Relaxed surfaces of Cu5GaSi2Se8 (P1)

Miller indices refer to the conventional cell with roughly a = 6.7 Å, b = 11.8 Å, c = 13.4 Å, alpha = 90.0°, beta = 108.3°, gamma = 90.0°. A slab's termination, or an adsorbate's site, needn't be the most stable one. Unless it was free, the lattice is the bulk crystal's, which may come from another functional.

A (001) slab (15 Cu, 3 Ga, 24 Se and 6 Si atoms), relaxed in r2SCAN with the first 24 atoms held:
48
Lattice="6.7199 0 0 0.0001 11.7734 0 0 0 24.6091" pbc="T T F"
Cu 2.397 1.034 10.262
Cu 5.82 2.926 10.255
Cu 5.751 6.922 10.292
Cu 2.465 8.807 10.282
Ga 2.542 4.868 10.463
Ga 5.896 10.79 10.473
Se 4.806 4.905 11.048
Se 1.318 2.965 11.064
Se 4.691 8.867 11.084
Se 1.447 10.794 11.052
Se 4.657 1.024 11.195
Se 1.298 6.9 11.214
Cu 1.363 2.973 13.416
Cu 4.686 4.874 13.406
Cu 4.652 8.895 13.432
Cu 1.315 10.831 13.405
Si 4.783 1.1 13.511
Si 1.459 6.854 13.518
Se 0.217 1.014 14.242
Se 3.605 6.88 14.234
Se 0.259 8.785 14.173
Se 3.624 2.895 14.26
Se 0.253 4.955 14.315
Se 3.6 10.884 14.31
Si 0.097 0.993 6.922
Si 3.459 6.889 6.921
Cu 3.444 2.964 7.675
Cu 0.062 4.916 7.716
Cu 0.078 8.848 7.684
Cu 3.419 10.792 7.713
Se 2.241 1.001 7.844
Se 5.743 2.85 7.865
Se 5.593 6.89 7.874
Se 2.375 8.733 7.888
Se 2.379 5.022 7.982
Se 5.736 10.908 7.981
Ga 0.287 8.824 16.637
Cu 0.309 1.076 16.682
Cu 3.668 2.97 16.682
Si 0.372 4.946 16.744
Cu 3.605 6.902 16.659
Si 3.613 10.92 16.692
Se 5.964 3.122 17.438
Se 2.585 0.969 17.5
Se 2.5 4.938 17.469
Se 5.917 6.824 17.503
Se 2.594 8.981 17.456
Se 5.803 10.817 17.454

A (110) slab (30 Cu, 6 Ga, 48 Se and 12 Si atoms), relaxed in r2SCAN with the first 37 atoms held:
96
Lattice="13.4821 0 0 -2.1603 13.3829 0 0 0 25.3706" pbc="T T F"
Ga 4.542 5.639 10.825
Cu 11.364 5.682 10.83
Cu 3.506 12.359 10.835
Cu 10.26 12.362 10.82
Se 5.757 3.493 11.027
Se 4.646 10.238 11.048
Se 12.421 3.593 11.143
Se 11.337 10.286 11.14
Cu 1.21 3.861 11.712
Cu 8.058 3.901 11.743
Cu 0.127 10.619 11.689
Cu 6.942 10.594 11.707
Se 2.356 1.773 11.964
Se 9.066 1.753 12.004
Se 1.259 8.495 11.975
Se 8.019 8.465 11.991
Cu 3.524 8.846 12.63
Cu 4.604 2.118 12.7
Cu 11.369 2.129 12.67
Cu 10.319 8.821 12.674
Se 12.475 0.067 12.915
Se 11.41 6.755 12.939
Se 4.647 6.727 13.033
Se 3.539 13.376 13.02
Cu 1.207 0.44 13.618
Cu 0.165 7.071 13.58
Cu 6.968 7.101 13.647
Cu 7.983 0.39 13.671
Se 1.335 4.982 13.896
Se 8.072 4.978 13.918
Se 0.255 11.718 13.889
Se 6.981 11.659 13.904
Si 3.546 5.371 14.592
Si 2.461 12.219 14.643
Ga 10.447 5.512 14.686
Ga 9.355 12.236 14.671
Se 3.656 10.084 14.769
Se 0.001 3.373 6.994
Se -1.132 10.054 6.961
Se 6.507 3.684 7.311
Se 5.441 10.266 7.307
Cu -0.384 5.359 7.918
Cu -1.502 12.041 7.909
Se 3.505 1.919 8.314
Se 10.084 1.945 8.271
Cu 1.888 3.744 8.348
Se 8.977 8.615 8.279
Se 2.386 8.687 8.314
Cu 0.679 10.558 8.374
Cu 8.525 3.733 8.501
Cu 7.418 10.415 8.552
Si 5.761 2.444 8.931
Ga 12.382 2.587 8.972
Si 4.615 9.22 9.021
Ga 11.279 9.308 8.958
Se 6.844 0.36 9.223
Se 5.76 7.051 9.183
Se 0.208 0.378 9.297
Se -0.872 7.075 9.291
Si 2.413 0.683 9.974
Si 9.069 0.741 9.955
Si 8.046 7.395 9.987
Si 1.299 7.496 9.962
Se 2.265 5.328 10.074
Se 9.089 5.362 10.109
Se 1.277 12.019 10.102
Se 7.981 12.085 10.101
Se 4.812 3.409 14.734
Se 10.468 10.015 14.743
Se 11.564 3.307 14.753
Si 0.219 3.638 15.619
Si -0.855 10.329 15.553
Si 5.927 10.462 15.608
Se 8.099 1.723 15.714
Si 7.1 3.794 15.677
Se 0.353 8.395 15.657
Se 6.973 8.397 15.698
Se 1.266 1.61 15.769
Cu 3.556 1.805 15.813
Cu 9.316 8.36 15.931
Cu 10.441 1.666 15.971
Se 3.625 6.744 16.431
Se 2.576 13.321 16.649
Cu 5.977 6.552 16.732
Cu -0.834 6.665 16.713
Cu 4.97 13.257 16.712
Se 10.296 6.485 16.833
Cu -2.061 13.23 16.808
Se 9.105 13.092 16.862
Ga 2.393 9.49 17.171
Cu 1.907 5.581 17.27
Cu 1.173 11.704 17.458
Se 6.989 4.704 17.649
Se -1.045 11.239 17.617
Se 5.808 11.312 17.619
Se -0.047 4.584 17.656

A (1-10) slab (30 Cu, 6 Ga, 48 Se and 12 Si atoms), relaxed in r2SCAN with the first 36 atoms held:
96
Lattice="13.4821 0 0 2.1445 13.3856 0 0 0 25.3491" pbc="T T F"
Cu 2.317 1.039 10.747
Cu 9.121 0.999 10.809
Cu 3.352 7.733 10.818
Cu 10.128 7.661 10.805
Se 10.171 3.132 11.043
Se 4.5 9.848 11.028
Se 11.21 9.803 11.033
Se 3.412 3.162 11.059
Cu 5.676 2.806 11.712
Cu 12.472 2.755 11.715
Cu 6.748 9.42 11.72
Cu 13.513 9.451 11.713
Se 6.799 4.892 12.01
Se 7.902 11.573 11.954
Se 13.489 4.841 12.101
Se 14.565 11.53 12.102
Cu 3.354 11.201 12.638
Cu 9.095 4.535 12.669
Cu 2.28 4.564 12.68
Cu 10.203 11.198 12.687
Se 4.419 13.36 12.947
Se 3.427 6.654 12.978
Se 10.15 6.663 12.996
Se 11.248 13.34 12.976
Ga 6.686 12.917 13.639
Cu 5.659 6.231 13.669
Cu 12.412 6.245 13.663
Cu 13.508 12.936 13.678
Se 12.619 1.614 13.875
Se 5.808 1.694 13.919
Se 6.877 8.326 13.916
Se 13.674 8.3 13.863
Si 2.345 7.825 14.586
Si 1.268 1.231 14.681
Si 8.195 1.17 14.656
Si 9.198 7.88 14.652
Se 12.12 9.997 7.238
Se 11.08 3.104 7.318
Se 5.429 9.71 7.309
Se 4.663 2.96 7.372
Ga 7.051 2.229 7.801
Cu 9.361 1.532 7.858
Cu 11.515 7.991 8.038
Se 1.471 4.633 8.167
Se 2.367 11.395 8.202
Cu 13.213 2.99 8.426
Se 7.969 4.806 8.355
Cu 14.176 9.67 8.424
Se 8.945 11.424 8.367
Cu 7.386 9.612 8.538
Si 3.642 4.132 8.995
Si 10.154 4.212 9.026
Si 4.527 10.841 8.953
Si 11.197 10.991 9.069
Se 4.624 6.3 9.204
Se 5.625 13.011 9.168
Se 12.313 13.031 9.156
Se 11.359 6.19 9.368
Si 7.791 12.712 9.935
Ga 13.804 5.848 9.971
Si 6.793 5.971 10.007
Ga 14.711 12.612 9.975
Se 13.56 1.39 10.102
Se 14.629 8.084 10.075
Se 7.865 7.996 10.16
Se 6.74 1.292 10.262
Se 2.521 3.226 14.742
Se 9.228 3.233 14.698
Se 3.57 9.881 14.697
Se 10.297 9.917 14.721
Si 5.752 9.495 15.628
Se 5.738 4.935 15.739
Se 6.8 11.658 15.739
Si 4.704 2.882 15.755
Ga 11.487 2.905 15.796
Cu 1.272 4.865 15.797
Cu 8.083 4.944 15.775
Se 12.465 5.07 15.794
Ga 12.578 9.584 15.778
Cu 2.35 11.513 15.775
Cu 9.172 11.651 15.764
Se 13.549 11.756 15.813
Se 1.319 0.026 16.626
Se 7.979 0.199 16.649
Se 2.417 6.755 16.613
Se 9.041 6.878 16.648
Cu 4.823 6.835 16.746
Cu 3.694 0.112 16.857
Cu 10.386 0.142 16.922
Cu 11.444 6.83 16.922
Cu 12.939 1.039 17.435
Cu 14.014 7.726 17.42
Se 4.709 1.978 17.728
Se 5.795 8.727 17.655
Se 11.068 2.109 17.998
Se 12.141 8.794 17.983

A (01-1) slab (30 Cu, 6 Ga, 48 Se and 12 Si atoms), relaxed in r2SCAN with the first 48 atoms held:
96
Lattice="6.7199 0 0 -2.4017 17.3767 0 0 0 30.8194" pbc="T T F"
Cu 5.5 0.032 11.405
Cu 4.314 8.67 11.416
Se 2.17 3.032 11.549
Se 0.974 11.685 11.593
Cu -0.118 3.755 12.106
Cu -1.321 12.325 12.064
Se 3.235 6.771 12.291
Se 2.121 15.387 12.338
Cu 1.016 7.392 12.811
Ga -0.176 16.102 12.872
Se 5.522 1.786 13.019
Se 4.327 10.445 13.071
Si 3.376 2.33 13.486
Si 2.133 10.902 13.45
Se 0.003 5.467 13.728
Se -1.364 14.11 13.734
Ga 4.459 5.922 14.097
Si 3.161 14.672 14.31
Se 0.997 9.186 14.396
Se 2.176 0.539 14.46
Cu 6.569 1.01 15.044
Se 3.214 3.992 15.081
Cu -1.271 9.657 15.053
Se 2.063 12.75 15.096
Cu 0.948 4.655 15.723
Cu -0.219 13.362 15.771
Se 4.32 7.704 15.932
Se 3.115 16.392 15.911
Cu 2.022 8.378 16.407
Cu 0.83 17.093 16.485
Se -0.112 2.754 16.615
Se -1.261 11.401 16.713
Cu 4.382 3.384 17.115
Cu 3.191 12.088 17.15
Se 0.955 6.447 17.359
Se -0.268 15.151 17.356
Si 5.482 6.851 17.74
Si 4.298 15.631 17.915
Se 2.048 10.154 18.043
Se 3.364 1.47 18.053
Ga 1.093 1.899 18.444
Si -0.084 10.732 18.53
Se 4.339 5.164 18.726
Se 3.139 13.863 18.726
Cu 2.057 5.642 19.319
Se 6.573 0.007 19.43
Se 5.397 8.8 19.386
Cu 0.878 14.431 19.356
Se 5.585 6.923 7.218
Se 4.421 15.644 7.224
Se -0.047 10.371 7.621
Se 1.227 1.66 7.967
Cu 0.405 12.49 8.11
Cu 2.502 16.249 8.341
Cu 3.721 7.579 8.354
Cu 1.875 3.73 8.6
Se 2.026 5.977 8.647
Cu 4.922 11.317 8.843
Se 0.904 14.579 8.76
Si -1.339 14.918 9.038
Cu 6.165 2.689 9.076
Si -0.19 6.422 9.141
Se 4.53 0.892 9.401
Se 3.375 9.594 9.409
Ga 1.046 9.916 9.686
Si 2.35 1.319 9.878
Se 5.496 4.603 10.149
Se 4.323 13.191 10.119
Cu 3.136 5.063 10.581
Cu 2.017 13.608 10.632
Se -0.128 8.078 10.83
Se -1.305 16.79 10.809
Cu 4.292 0.588 20.078
Cu 3.134 9.505 20.103
Se 1.041 3.693 20.235
Se -0.303 12.372 20.191
Cu 5.533 4.465 20.677
Se 2.144 7.444 20.783
Cu 3.916 13.383 20.997
Se 0.622 16.189 20.968
Se 4.301 2.578 21.431
Ga -0.087 8.009 21.499
Se 3.029 11.204 21.765
Cu -1.587 16.992 21.775
Si 2.235 3.218 22.216
Si 0.803 11.584 22.155
Ga 1.922 14.83 22.347
Se 5.468 6.125 22.352
Cu 5.99 1.656 22.599
Se 4.19 14.996 22.715
Si 3.36 7.051 22.819
Cu 3.902 9.285 22.934
Se -0.333 9.785 23.096
Se 1.371 1.43 23.356
Se 2.279 5.069 23.631
Se 0.6 13.255 23.616
